Relaxed structures from a DFT study of a free-standing 1.24 nm thick (111) film of Cu (Fm-3m); 6 atomic layers

They can include metastable forms, forms that only their symmetry keeps from distorting, and reference structures, such as a clean host or a free molecule. Many lattices were held, and may come from another functional.

A film (6 Cu atoms), relaxed in PBEsol:
6
Lattice="2.5284 0 0 1.2642 2.1896 0 0 0 25.3" pbc="T T F"
Cu 2.528 1.46 7.555
Cu 1.264 0.73 9.585
Cu 0 0 11.628
Cu 2.528 1.46 13.672
Cu 1.264 0.73 15.715
Cu 0 0 17.745

A film (6 Cu atoms), relaxed in r2SCAN:
6
Lattice="2.5284 0 0 1.2642 2.1896 0 0 0 25.3" pbc="T T F"
Cu 2.528 1.46 7.503
Cu 1.264 0.73 9.555
Cu 0 0 11.617
Cu 2.528 1.46 13.683
Cu 1.264 0.73 15.745
Cu 0 0 17.797
